Relaxed surfaces of TeSnO5 (C2221)

Miller indices refer to the conventional cell with roughly a = 14.4 Å, b = 4.8 Å, c = 4.6 Å. A slab's termination, or an adsorbate's site, needn't be the most stable one. Unless it was free, the lattice is the bulk crystal's, which may come from another functional.

A (011) slab (70 O, 14 Sn and 14 Te atoms), relaxed in r2SCAN:
98
Lattice="6.6972 0 0 0 14.3816 0 0 0 28.002" pbc="T T F"
O 5.622 13.127 7.005
O 1.834 10.186 7.755
O 3.171 13.454 8.327
O 3.848 8.515 8.641
O 4.132 11.214 8.621
Te 5.047 12.968 8.687
O 3.933 5.733 8.837
O 0.145 8.411 8.803
Sn 1.987 11.917 8.914
Te 2.029 8.788 9.008
O 6.612 11.561 9.037
O 6.412 0.089 9.07
Sn 5.429 9.796 9.07
O 6.513 2.956 9.431
O 1.966 7.239 10.149
O 1.859 1.424 10.238
O 1.981 10.114 10.348
O 2.058 4.397 10.409
Te 6.647 1.325 10.463
Te 3.43 5.911 10.541
O 1.887 13.059 10.541
O 4.796 12.935 10.6
O 4.737 1.368 10.705
Sn 3.279 2.685 10.77
Sn 6.696 4.363 10.829
O 4.829 7.267 10.916
O 4.617 4.317 10.96
O 4.917 10.019 11.036
O 0.157 0.066 11.999
O 0.15 2.714 11.993
O 0.155 5.844 12.124
O 0.157 8.608 12.079
O 0.315 11.597 12.196
Sn 4.936 11.821 12.237
Te 4.985 8.53 12.336
Te 1.544 13.143 12.349
O 3.025 5.882 12.408
Sn 1.629 9.921 12.403
O 3.118 8.598 12.523
O 2.876 11.63 12.533
O 2.957 0.079 12.564
O 3.003 2.882 12.771
O 5.069 10.067 13.566
O 5.019 1.385 13.66
O 5.275 4.4 13.838
O 5.149 7.209 13.756
O 5.102 13.076 13.795
Te 3.193 1.334 14.001
Sn 6.541 2.596 14.001
Sn 3.193 4.656 14.001
Te 6.541 5.898 14.001
O 1.11 4.4 14.164
O 1.236 7.209 14.246
O 1.283 13.076 14.207
O 1.367 1.385 14.342
O 1.317 10.067 14.436
O 3.382 2.882 15.231
O 3.429 0.079 15.438
O 3.268 8.598 15.479
O 3.51 11.63 15.469
O 3.361 5.882 15.594
Sn 4.756 9.921 15.599
Te 1.401 8.53 15.666
Te 4.842 13.143 15.653
O 6.071 11.597 15.806
Sn 1.449 11.821 15.765
O 6.23 5.844 15.878
O 6.228 8.608 15.923
O 6.228 0.066 16.003
O 6.236 2.714 16.009
O 1.769 4.317 17.042
O 1.469 10.019 16.966
O 1.556 7.267 17.086
Sn 3.107 2.685 17.232
Sn 6.387 4.363 17.173
O 1.648 1.368 17.297
O 1.59 12.935 17.402
Te 6.436 1.325 17.539
Te 2.955 5.911 17.462
O 4.499 13.059 17.461
O 4.328 4.397 17.593
O 4.405 10.114 17.654
O 4.526 1.424 17.764
O 4.42 7.239 17.853
O 6.57 2.956 18.571
O 6.671 0.089 18.932
Sn 0.956 9.796 18.932
Te 4.357 8.788 18.994
O 6.471 11.561 18.965
Sn 4.398 11.917 19.088
O 2.453 5.733 19.165
O 6.24 8.411 19.199
Te 1.339 12.968 19.315
O 2.538 8.515 19.361
O 2.254 11.214 19.381
O 3.215 13.454 19.675
O 4.551 10.186 20.247
O 0.764 13.127 20.997

A (011) slab (100 O, 20 Sn and 20 Te atoms), relaxed in r2SCAN with the first 56 atoms held:
140
Lattice="6.6972 0 0 0 14.3816 0 0 0 33.0194" pbc="T T F"
O 5.062 10.012 13.604
O 5.135 7.191 13.746
O 5.049 1.367 13.776
O 5.273 4.37 13.825
O 5.101 13.014 13.83
Te 3.193 1.302 14.001
Sn 6.541 2.662 14.001
Sn 3.193 4.529 14.001
Te 6.541 5.889 14.001
O 1.337 1.367 14.226
O 1.113 4.37 14.177
O 1.285 13.014 14.172
O 1.251 7.191 14.256
O 1.324 10.012 14.398
O 3.31 2.821 15.276
O 3.382 0 15.418
O 3.297 8.558 15.448
O 3.348 5.823 15.502
O 3.521 11.56 15.497
Te 1.441 8.493 15.673
Sn 4.789 9.853 15.673
Sn 1.441 11.72 15.673
Te 4.789 13.08 15.673
O 6.23 5.823 15.845
O 6.058 11.56 15.85
O 6.196 0 15.929
O 6.282 8.558 15.899
O 6.269 2.821 16.071
O 1.557 10.012 16.949
O 1.544 1.367 17.121
O 1.63 7.191 17.091
O 1.768 4.37 17.17
O 1.596 13.014 17.175
Te 6.386 1.302 17.346
Sn 3.037 2.662 17.346
Sn 6.386 4.529 17.346
Te 3.037 5.889 17.346
O 4.306 4.37 17.522
O 4.478 13.014 17.517
O 4.529 1.367 17.571
O 4.444 7.191 17.601
O 4.516 10.012 17.743
O 6.502 2.821 18.621
O 6.575 0 18.763
O 6.541 5.823 18.847
O 6.489 8.558 18.793
O 0.016 11.56 18.842
Te 4.633 8.493 19.018
Sn 1.285 9.853 19.018
Sn 4.633 11.72 19.018
Te 1.285 13.08 19.018
O 2.726 5.823 19.19
O 2.777 8.558 19.244
O 2.553 11.56 19.195
O 2.692 0 19.274
O 2.764 2.821 19.415
O 5.637 13.085 7.008
O 1.844 10.139 7.734
O 3.182 13.412 8.312
O 3.856 8.478 8.64
O 4.139 11.176 8.62
Te 5.057 12.929 8.69
O 3.92 5.705 8.848
O 0.147 8.374 8.795
Sn 1.998 11.872 8.895
Te 2.034 8.744 8.992
O 6.622 11.52 9.035
O 6.404 0.063 9.066
Sn 5.434 9.757 9.08
O 6.511 2.918 9.42
O 1.861 1.388 10.243
O 1.963 7.21 10.152
O 1.987 10.08 10.324
O 2.056 4.36 10.404
Te 6.646 1.295 10.464
O 1.905 13.026 10.519
Te 3.43 5.883 10.557
O 4.802 12.892 10.602
O 4.74 1.334 10.725
Sn 3.285 2.656 10.74
Sn 6.696 4.335 10.815
O 4.622 4.281 10.945
O 4.827 7.237 10.924
O 4.912 9.994 11.045
O 0.155 0.018 11.978
O 0.14 2.692 11.983
O 0.164 5.81 12.128
O 0.15 8.576 12.066
O 0.319 11.561 12.173
Te 4.979 8.506 12.345
Sn 4.942 11.784 12.252
Te 1.555 13.111 12.321
O 3.031 5.809 12.42
Sn 1.629 9.88 12.367
O 3.109 8.559 12.504
O 2.879 11.591 12.519
O 2.984 0.035 12.566
O 3.045 2.83 12.755
O 4.781 10.02 20.265
O 4.717 1.368 20.516
O 4.947 4.4 20.5
O 4.842 7.226 20.453
O 4.795 13 20.6
Te 2.848 1.316 20.674
Sn 6.197 2.69 20.652
Te 6.272 5.92 20.698
O 0.81 4.37 20.846
Sn 2.885 4.593 20.767
O 0.965 13.001 20.891
O 0.978 1.385 20.954
O 0.974 7.209 21.041
O 0.989 9.882 21.037
O 2.914 2.803 21.974
O 2.999 0.047 22.096
O 3.204 11.472 22.074
Sn 1.13 11.525 22.205
O 3.087 8.525 22.295
Sn 4.541 9.847 22.28
O 3.024 5.701 22.417
O 5.921 5.835 22.501
Te 4.396 13.073 22.463
Te 1.18 8.486 22.556
O 5.771 11.551 22.615
O 5.84 2.889 22.696
O 5.965 8.579 22.777
O 5.864 0.019 22.867
O 1.315 10.109 23.599
Sn 2.392 2.566 23.94
Te 5.793 1.553 24.027
O 1.204 4.329 23.984
O 1.422 7.254 23.954
Sn 5.828 4.681 24.125
O 0.982 1.183 24.225
O 3.906 12.895 24.172
Te 2.769 5.738 24.33
O 3.97 1.287 24.38
O 3.687 3.985 24.399
O 4.644 6.222 24.707
O 5.982 2.949 25.285
O 2.189 5.894 26.012
